Relaxed surfaces of H3Ca3Cl (P4/nmm)

Miller indices refer to the conventional cell with roughly a = 3.8 Å, c = 18.2 Å. A slab's termination, or an adsorbate's site, needn't be the most stable one. Unless it was free, the lattice is the bulk crystal's, which may come from another functional.

A (001) slab (6 Ca, 2 Cl and 6 H atoms), relaxed in r2SCAN:
14
Lattice="3.828 0 0 0 3.828 0 0 0 31.193" pbc="T T F"
Cl 2.871 2.871 7.443
Ca 0.957 0.957 8.577
H 2.871 0.957 9.885
H 0.957 2.871 9.885
Ca 2.871 2.871 11.123
Ca 0.957 0.957 14.33
H 2.871 0.957 15.597
H 0.957 2.871 15.597
Ca 2.871 2.871 16.863
Ca 0.957 0.957 20.07
H 2.871 0.957 21.308
H 0.957 2.871 21.308
Ca 2.871 2.871 22.616
Cl 0.957 0.957 23.75
